Relaxed structures: F-43m InP(110) on I4/mcm SrS2(112)

2 cells of InP(110) on 1 of SrS2(112), with [001] along [11-1]; the film is strained by +3.7% and −2.1% in the plane and +0.1% along its normal. The learned potential PET-MAD placed the film on the substrate, for up to three pairs of terminations. DFT then relaxed up to 6 Å on each side of the interface, with the rest of the substrate held and the rest of the film rigid, and the same atoms of each slab alone.

The interface (22 In, 22 P, 28 S and 14 Sr atoms), relaxed in r2SCAN+rVV10:
86
Lattice="5.7617 0 0 0 8.6307 0 0 0 56" pbc="T T F"
S 4.644 6.473 7.166
S 3.701 1.102 7.889
S 3.706 3.219 7.889
Sr 0.785 4.351 7.983
Sr 0.781 8.599 7.984
S 3.04 6.478 8.53
S 1.259 2.158 10.062
Sr 3.385 0.006 10.746
Sr 3.382 4.313 10.745
S 0.512 5.419 10.769
S 0.517 7.526 10.768
S 5.45 2.159 11.475
S 3.808 6.473 12.922
Sr 0.14 0 13.619
S 3.021 1.106 13.619
S 3.021 3.209 13.619
Sr 0.14 4.315 13.619
S 2.234 6.473 14.316
S 0.576 2.158 15.782
Sr 2.67 0 16.478
Sr 2.67 4.315 16.478
S 5.551 5.422 16.478
S 5.551 7.524 16.478
S 4.763 2.158 17.175
S 3.106 6.473 18.641
Sr 5.199 0 19.338
S 2.319 1.106 19.338
S 2.319 3.209 19.338
Sr 5.199 4.315 19.338
S 1.531 6.473 20.034
S 5.621 2.128 21.501
Sr 1.956 0.008 22.244
Sr 1.974 4.309 22.162
S 4.843 5.428 22.167
S 4.843 7.541 22.195
S 4.043 2.176 22.909
S 2.376 6.456 24.349
S 1.579 3.26 24.884
Sr 4.562 4.344 25.023
Sr 4.541 8.624 25.071
S 1.54 1.204 25.302
S 0.825 6.494 25.79
P 3.57 3.526 27.719
P 3.683 7.794 27.785
In 2.299 1.313 27.951
In 2.209 5.723 27.971
In 4.95 3.527 29.848
P 0.62 1.375 29.86
P 0.61 5.672 29.924
In 5.002 7.84 29.926
In 2.1 1.377 31.967
P 3.526 3.518 31.971
In 2.122 5.671 31.988
P 3.505 7.846 31.986
P 0.636 1.368 34.058
In 4.99 3.526 34.059
P 0.636 5.684 34.058
In 4.99 7.841 34.059
In 2.11 1.368 36.142
P 3.517 3.526 36.142
In 2.11 5.683 36.142
P 3.517 7.841 36.142
P 0.636 1.368 38.225
In 4.99 3.526 38.226
P 0.636 5.684 38.225
In 4.99 7.841 38.226
In 2.11 1.368 40.31
P 3.517 3.526 40.309
In 2.11 5.683 40.31
P 3.517 7.841 40.309
P 0.636 1.368 42.393
In 4.99 3.526 42.394
P 0.636 5.684 42.393
In 4.99 7.841 42.394
In 2.127 1.372 44.444
In 2.127 5.687 44.444
P 3.544 3.529 44.498
P 3.544 7.844 44.498
P 0.64 1.372 46.544
P 0.64 5.687 46.544
In 5.005 3.53 46.626
In 5.005 7.845 46.626
In 2.523 1.376 48.221
In 2.523 5.691 48.221
P 3.707 3.531 48.846
P 3.707 7.846 48.846

The strained slab of F-43m InP(110) alone (22 In and 22 P atoms), relaxed in r2SCAN+rVV10:
44
Lattice="5.7617 0 0 0 8.6307 0 0 0 34.56" pbc="T T F"
P 3.711 3.528 6.645
P 3.711 7.844 6.645
In 2.53 1.371 7.284
In 2.53 5.686 7.284
In 4.996 3.527 8.865
In 4.996 7.842 8.864
P 0.64 1.369 8.963
P 0.641 5.684 8.963
P 3.547 3.524 11.006
P 3.547 7.839 11.006
In 2.131 1.366 11.055
In 2.131 5.681 11.055
P 0.638 1.362 13.112
In 4.992 3.519 13.112
P 0.638 5.677 13.112
In 4.992 7.835 13.112
In 2.112 1.362 15.196
P 3.519 3.52 15.195
In 2.112 5.677 15.196
P 3.519 7.835 15.195
P 0.638 1.362 17.279
In 4.992 3.519 17.28
P 0.638 5.677 17.279
In 4.992 7.835 17.28
In 2.112 1.362 19.364
P 3.519 3.52 19.363
In 2.112 5.677 19.364
P 3.519 7.835 19.363
P 0.638 1.362 21.447
In 4.992 3.519 21.447
P 0.638 5.677 21.447
In 4.992 7.835 21.447
In 2.13 1.366 23.498
In 2.13 5.681 23.498
P 3.546 3.523 23.552
P 3.546 7.838 23.552
P 0.642 1.366 25.598
P 0.642 5.681 25.598
In 5.007 3.524 25.68
In 5.007 7.839 25.68
In 2.525 1.37 27.275
In 2.525 5.685 27.275
P 3.709 3.525 27.9
P 3.709 7.84 27.9
